Relaxed point defects in AgCd2AlTe4 (I-42m)

Each is one defect in a periodic cell, named by the atoms that it adds and removes. Nearby atoms may have rearranged, and its site needn't be the most stable one. Unless it was free, the lattice is the bulk crystal's, which may come from another functional.

One interstitial Fe atom (Ag6Al6Cd12FeTe24, charge +4, atomic moments summing to 3.7 μB), relaxed in r2SCAN+rVV10:
49
Lattice="3.2152 -9.6457 -6.2629 3.2152 9.6457 -6.2629 9.6457 -3.2152 6.2629" pbc="T T T"
Cd 6.603 -3.139 -9.258
Te 11.256 -1.45 -7.763
Te 7.969 1.565 -7.761
Te 8.037 -4.925 -7.691
Te 4.841 -1.577 -7.734
Te 4.864 4.887 -7.708
Al 6.431 -6.442 -6.272
Ag 9.647 -3.13 -6.293
Al 6.41 0.026 -6.342
Al 6.414 6.435 -6.26
Ag 3.218 -3.232 -6.224
Te 4.811 1.498 -4.864
Te 7.98 -7.991 -4.828
Te 4.903 -4.893 -4.807
Te 11.258 -4.834 -4.808
Te 7.888 -1.563 -4.847
Te 14.409 -1.44 -4.82
Te 11.348 1.601 -4.818
Te 7.994 4.87 -4.833
Te 4.831 7.977 -4.842
Cd 9.624 -0.002 -3.389
Cd 13.039 -3.288 -3.311
Cd 6.256 3.283 -3.329
Cd 6.361 -9.609 -3.213
Cd 9.599 -6.428 -3.175
Cd 3.215 -6.37 -3.125
Cd 6.378 -3.202 -3.129
Cd 3.252 -0.035 -3.111
Cd 9.447 6.373 -3.012
Te 11.164 -8.026 -1.459
Te 8.073 -4.766 -1.498
Te 11.112 -1.655 -1.506
Te 1.706 1.643 -1.47
Te 8.163 1.674 -1.51
Te 11.219 4.832 -1.49
Te 4.778 -1.667 -1.416
Al 9.622 -9.605 -0.051
Ag 12.843 -12.779 0.017
Ag 6.435 -6.453 -0.037
Al 9.651 -3.338 -0.015
Ag 6.494 0.014 -0.007
Fe 9.631 -0.001 -0.019
Ag 12.794 0.023 -0.02
Al 9.625 3.372 -0.041
Te 11.208 -4.767 1.496
Te 8.173 -1.663 1.475
Te 11.093 1.691 1.452
Cd 9.66 -6.423 3.151
Cd 9.64 0.019 3.331

One interstitial Fe atom (Ag6Al6Cd12FeTe24, atomic moments summing to 2.1 μB), loosely relaxed in r2SCAN+rVV10:
49
Lattice="3.2152 -9.6457 -6.2629 3.2152 9.6457 -6.2629 9.6457 -3.2152 6.2629" pbc="T T T"
Ag 6.422 -0.019 -12.498
Cd 6.464 -3.108 -9.487
Cd 6.464 3.207 -9.357
Te 7.866 -4.967 -7.883
Te 4.9 -1.546 -7.755
Te 8.024 1.522 -7.743
Te 4.951 4.925 -7.725
Te 11.04 -1.78 -7.478
Al 6.354 -6.456 -6.361
Al 6.448 0 -6.303
Ag 3.254 3.214 -6.318
Al 12.79 -0.104 -6.237
Ag 9.642 3.216 -6.235
Ag 9.286 -3.556 -6.043
Te 7.971 -7.889 -4.866
Te 4.864 -4.92 -4.842
Te 11.39 -4.86 -4.827
Te 7.933 -1.523 -4.763
Te 14.437 -1.521 -4.764
Te 4.927 1.551 -4.837
Te 11.363 1.553 -4.79
Te 8.059 4.99 -4.774
Te 4.999 8.071 -4.776
Cd 9.652 -6.341 -3.204
Cd 6.373 -3.233 -3.155
Cd 3.214 0.012 -3.211
Cd 9.667 0.029 -3.158
Cd 6.496 3.256 -3.221
Cd 6.645 -9.613 -3.07
Cd 12.889 -3.177 -3.123
Fe 9.533 -9.972 -2.328
Te 11.18 -8.11 -1.62
Te 8.074 -4.756 -1.504
Te 11.18 -1.662 -1.49
Te 4.741 -1.646 -1.511
Te 1.615 1.629 -1.539
Te 8.111 1.71 -1.516
Te 11.214 4.788 -1.517
Al 9.624 -3.209 -0.056
Ag 6.405 0.042 -0.059
Al 9.672 3.244 -0.074
Ag 12.86 -6.428 -0.008
Al 3.252 -3.173 0.02
Te 11.16 -4.753 1.412
Te 8.127 -1.605 1.399
Te 11.26 1.745 1.371
Cd 9.749 0.062 3.022
Cd 9.683 -6.431 3.14
Cd 6.465 -3.047 3.217

One interstitial Fe atom (Ag6Al6Cd12FeTe24, charge -2, atomic moments summing to 2 μB), loosely relaxed in r2SCAN+rVV10:
49
Lattice="3.2152 -9.6457 -6.2629 3.2152 9.6457 -6.2629 9.6457 -3.2152 6.2629" pbc="T T T"
Cd 6.336 -3.249 -9.369
Cd 9.562 0 -9.375
Te 11.379 -1.458 -7.778
Te 4.993 4.953 -7.812
Te 7.944 -4.885 -7.718
Te 4.839 -1.514 -7.734
Te 7.948 1.556 -7.648
Ag 9.652 -3.104 -6.371
Ag 3.477 3.075 -6.445
Al 6.318 -6.369 -6.256
Al 6.41 -0.033 -6.234
Ag 3.215 -3.054 -6.071
Al 12.834 0.041 -6.139
Te 11.192 -4.731 -4.769
Te 7.873 -1.654 -4.812
Te 8.009 4.944 -4.797
Te 4.835 7.96 -4.784
Te 4.882 -4.785 -4.739
Te 14.379 -1.564 -4.748
Te 4.89 1.471 -4.74
Te 11.214 1.534 -4.73
Te 7.721 -7.755 -4.616
Cd 10.586 -7.502 -4.021
Cd 3.267 -6.454 -3.177
Cd 9.577 -0.123 -3.199
Cd 6.395 3.285 -3.168
Cd 12.77 -3.18 -3.103
Cd 12.759 3.216 -3.067
Cd 3.123 0.058 -3.028
Cd 6.463 -3.279 -2.891
Te 8.329 -4.961 -1.723
Te 8.031 1.588 -1.627
Te 1.522 1.793 -1.474
Te 11.134 -1.673 -1.424
Te 4.778 -1.557 -1.369
Te 11.033 4.689 -1.421
Te 11.021 -7.883 -1.122
Ag 6.537 -6.285 -0.096
Al 9.546 -3.358 -0.101
Ag 12.781 6.389 -0.054
Al 3.235 -3.161 0.016
Ag 6.323 0.247 0.238
Al 9.449 3.159 0.183
Fe 9.085 0.882 0.752
Te 11.498 1.567 1.277
Te 8.229 -1.648 1.351
Te 11.091 -4.691 1.59
Cd 6.545 -3.118 3.093
Cd 9.512 0.362 3.299

One interstitial Fe atom (Ag6Al6Cd12FeTe24, charge -4, atomic moments summing to 2.2 μB), loosely relaxed in r2SCAN+rVV10:
49
Lattice="3.2152 -9.6457 -6.2629 3.2152 9.6457 -6.2629 9.6457 -3.2152 6.2629" pbc="T T T"
Cd 6.218 -3.086 -9.645
Te 7.818 -4.82 -8.015
Te 4.821 -1.288 -7.989
Te 8.303 1.424 -7.674
Te 4.951 4.958 -7.726
Te 11.316 -1.804 -6.643
Al 6.356 -6.324 -6.411
Ag 3.4 -3.049 -6.415
Al 6.485 -0.025 -6.421
Ag 9.305 -3.781 -5.961
Al 13.071 0.07 -5.808
Te 4.985 1.611 -4.958
Te 7.869 -7.674 -4.877
Te 4.87 -4.783 -4.853
Te 7.874 -1.574 -4.801
Te 8.132 5.11 -4.791
Te 4.953 8.089 -4.78
Te 11.222 -5.358 -4.648
Te 14.807 -1.472 -4.576
Te 11.337 1.624 -4.482
Cd 12.374 -2.849 -4.054
Cd 10.775 -8.3 -3.825
Cd 3.234 0.102 -3.309
Cd 6.505 3.347 -3.268
Cd 7.012 -9.841 -3.155
Cd 9.547 -0.018 -3.106
Cd 6.43 -3.221 -3.004
Cd 3.571 -6.372 -2.88
Fe 9.397 -9.76 -1.906
Te 8.243 -4.953 -1.857
Te 1.681 1.853 -1.753
Te 11.284 -1.751 -1.704
Te 11.023 4.995 -1.561
Te 4.707 -1.56 -1.509
Te 8.047 1.757 -1.538
Te 10.643 -7.553 -1
Al 9.656 -3.372 -0.37
Ag 0.133 0.059 -0.174
Ag 12.75 0.069 -0.068
Al 9.726 3.269 -0.084
Ag 6.655 -6.295 0.016
Al 3.227 -3.129 0.02
Ag 6.363 0.086 0.108
Te 8.428 -1.659 1.056
Te 11.209 -4.709 1.383
Te 10.986 1.585 1.471
Cd 6.004 -2.108 2.679
Cd 9.644 -6.19 3.269
Cd 8.481 -1.26 4.198

One interstitial Fe atom (Ag6Al6Cd12FeTe24, charge -3, atomic moments summing to 1.3 μB), loosely relaxed in r2SCAN+rVV10:
49
Lattice="3.2152 -9.6457 -6.2629 3.2152 9.6457 -6.2629 9.6457 -3.2152 6.2629" pbc="T T T"
Cd 6.332 -3.321 -9.366
Cd 9.534 -0.017 -9.382
Te 4.847 -1.525 -7.754
Te 11.41 -1.434 -7.818
Te 4.99 4.936 -7.808
Te 7.959 -4.93 -7.711
Te 7.934 1.547 -7.636
Ag 9.676 -3.089 -6.452
Ag 3.486 3.078 -6.378
Al 6.281 -6.358 -6.247
Al 6.393 -0.05 -6.227
Al 12.853 0.063 -6.156
Ag 3.192 -3.026 -6.087
Te 7.861 -1.711 -4.863
Te 14.388 -1.556 -4.753
Te 7.995 4.948 -4.766
Te 4.821 7.933 -4.78
Te 4.869 -4.74 -4.734
Te 11.158 -4.646 -4.743
Te 4.914 1.461 -4.711
Te 11.221 1.522 -4.732
Te 7.649 -7.693 -4.556
Cd 10.579 -7.464 -4.005
Cd 9.585 -0.202 -3.253
Cd 3.28 -6.448 -3.187
Cd 12.776 -3.151 -3.084
Cd 6.489 3.212 -3.086
Cd 3.145 0.027 -3.016
Cd 12.74 3.216 -3.037
Cd 6.486 -3.277 -2.857
Te 8.342 -4.986 -1.697
Te 8.076 1.453 -1.626
Te 1.536 1.761 -1.473
Te 11.149 -1.666 -1.394
Te 10.998 4.698 -1.42
Te 4.791 -1.551 -1.333
Te 11.102 -7.943 -1.155
Ag 6.515 -6.278 -0.067
Al 9.537 -3.345 -0.084
Ag 12.773 6.371 -0.058
Al 3.235 -3.174 0.021
Al 9.411 3.197 0.248
Ag 6.252 0.388 0.278
Fe 9.044 0.984 0.74
Te 8.143 -1.608 1.217
Te 11.495 1.647 1.203
Te 11.076 -4.692 1.607
Cd 6.627 -3.093 3.053
Cd 9.574 0.272 3.169

One interstitial Fe atom (Ag6Al6Cd12FeTe24, charge -1, atomic moments summing to 2.8 μB), loosely relaxed in r2SCAN+rVV10:
49
Lattice="3.2152 -9.6457 -6.2629 3.2152 9.6457 -6.2629 9.6457 -3.2152 6.2629" pbc="T T T"
Cd 6.375 -3.165 -9.355
Cd 9.573 0.02 -9.366
Te 4.98 4.969 -7.79
Te 7.919 -4.873 -7.726
Te 4.831 -1.49 -7.728
Te 11.329 -1.462 -7.732
Te 7.961 1.578 -7.65
Ag 3.434 3.145 -6.406
Ag 9.616 -3.136 -6.332
Al 6.329 -6.368 -6.243
Al 6.422 -0.009 -6.243
Al 12.857 0.036 -6.175
Ag 3.201 -3.087 -6.132
Te 7.875 -1.617 -4.79
Te 4.857 1.472 -4.759
Te 11.271 1.569 -4.771
Te 7.993 4.911 -4.802
Te 4.85 7.986 -4.792
Te 4.876 -4.786 -4.747
Te 11.196 -4.744 -4.731
Te 14.38 -1.541 -4.737
Te 7.763 -7.775 -4.637
Cd 10.598 -7.517 -4.079
Cd 9.626 -0.082 -3.251
Cd 3.262 -6.433 -3.157
Cd 6.321 3.292 -3.204
Cd 12.766 -3.142 -3.083
Cd 12.776 3.243 -3.068
Cd 9.627 6.426 -3.05
Cd 3.148 0.007 -3.036
Cd 6.481 -3.295 -2.914
Te 8.355 -4.923 -1.691
Te 8.115 1.694 -1.658
Te 1.578 1.746 -1.462
Te 4.799 -1.586 -1.381
Te 11.111 -1.623 -1.403
Te 11.067 4.687 -1.377
Te 11.075 -7.943 -1.243
Ag 6.554 -6.277 -0.103
Al 9.554 -3.315 -0.066
Al 3.242 -3.157 0.028
Ag 12.775 6.421 -0.029
Ag 6.347 0.247 0.14
Al 9.452 3.178 0.211
Fe 9.035 0.704 0.679
Te 11.414 1.618 1.331
Te 8.113 -1.729 1.447
Te 11.108 -4.7 1.558
Cd 9.55 0.216 3.289

One interstitial Fe atom (Ag6Al6Cd12FeTe24, charge +1, atomic moments summing to 2.9 μB), relaxed in r2SCAN+rVV10:
49
Lattice="3.2152 -9.6457 -6.2629 3.2152 9.6457 -6.2629 9.6457 -3.2152 6.2629" pbc="T T T"
Cd 6.531 -3.146 -9.323
Te 8.008 -4.879 -7.701
Te 4.866 -1.553 -7.712
Te 11.282 -1.476 -7.737
Te 7.943 1.527 -7.742
Te 4.862 4.856 -7.651
Ag 3.265 -9.557 -6.288
Al 6.465 -6.454 -6.271
Ag 3.246 -3.326 -6.293
Ag 9.593 -3.102 -6.253
Al 6.4 0.02 -6.261
Al 6.432 6.43 -6.25
Ag 9.624 3.13 -6.233
Te 8.027 -8.037 -4.881
Te 4.935 -4.935 -4.786
Te 11.264 -4.759 -4.759
Te 14.437 -1.486 -4.807
Te 4.809 1.544 -4.83
Te 7.986 4.882 -4.802
Te 4.885 7.995 -4.822
Te 7.905 -1.503 -4.743
Te 11.327 1.511 -4.746
Cd 6.419 -9.593 -3.174
Cd 9.653 -6.479 -3.203
Cd 12.97 -3.185 -3.169
Cd 6.326 3.25 -3.228
Cd 3.21 -6.383 -3.099
Cd 6.431 -3.255 -3.096
Cd 3.242 -0.069 -3.132
Cd 9.629 -0.011 -3.121
Cd 12.851 3.168 -3.062
Cd 9.545 6.47 -3.1
Te 11.181 -8.139 -1.517
Te 8.074 -4.894 -1.495
Te 1.731 1.691 -1.533
Te 8.172 1.832 -1.472
Te 11.23 4.877 -1.509
Te 11.109 -1.8 -1.425
Te 4.793 -1.688 -1.434
Ag 6.609 -0.024 -0.057
Al 9.643 -9.63 -0.001
Al 9.666 -3.476 0.007
Fe 9.655 0.041 -0.005
Ag 12.669 0.022 0.024
Al 9.635 3.462 -0.002
Te 8.2 -1.804 1.42
Te 11.245 -4.904 1.51
Te 11.106 1.847 1.474
Cd 9.663 -0.012 3.118

One interstitial Fe atom (Ag6Al6Cd12FeTe24, charge +3, atomic moments summing to 4.4 μB), relaxed in r2SCAN+rVV10:
49
Lattice="3.2152 -9.6457 -6.2629 3.2152 9.6457 -6.2629 9.6457 -3.2152 6.2629" pbc="T T T"
Cd 6.613 -3.14 -9.24
Te 7.966 1.543 -7.754
Te 8.034 -4.943 -7.676
Te 4.849 -1.585 -7.715
Te 11.274 -1.451 -7.741
Te 4.884 4.894 -7.701
Ag 9.655 -3.148 -6.286
Al 6.432 0.004 -6.322
Al 6.439 -6.452 -6.221
Ag 3.219 -3.255 -6.21
Al 6.426 6.433 -6.241
Te 4.829 1.485 -4.854
Te 8.006 -8.009 -4.819
Te 4.911 -4.905 -4.779
Te 11.268 -4.852 -4.788
Te 7.895 -1.578 -4.826
Te 14.427 -1.462 -4.804
Te 11.354 1.59 -4.811
Te 8.005 4.863 -4.827
Te 4.849 7.969 -4.825
Cd 9.642 -0.018 -3.378
Cd 13.058 -3.306 -3.296
Cd 6.259 3.287 -3.322
Cd 6.381 -9.614 -3.189
Cd 3.228 -6.392 -3.102
Cd 9.607 -6.448 -3.146
Cd 6.394 -3.227 -3.105
Cd 3.263 -0.035 -3.088
Cd 12.886 3.204 -3.11
Cd 9.442 6.363 -2.987
Te 8.097 -4.764 -1.484
Te 11.121 -1.666 -1.485
Te 8.181 1.666 -1.5
Te 11.223 4.809 -1.488
Te 11.159 -8.046 -1.445
Te 4.789 -1.68 -1.409
Te 1.725 1.644 -1.449
Ag 12.849 -12.803 0.013
Al 9.643 -9.624 -0.009
Ag 6.438 -6.465 -0.044
Al 9.67 -3.351 0.01
Ag 6.52 -0.01 0.002
Fe 9.641 -0.01 0
Ag 12.819 0.019 -0.018
Al 9.636 3.362 -0.018
Te 11.226 -4.772 1.515
Te 8.192 -1.679 1.498
Te 11.107 1.681 1.467
Cd 9.651 0.013 3.359
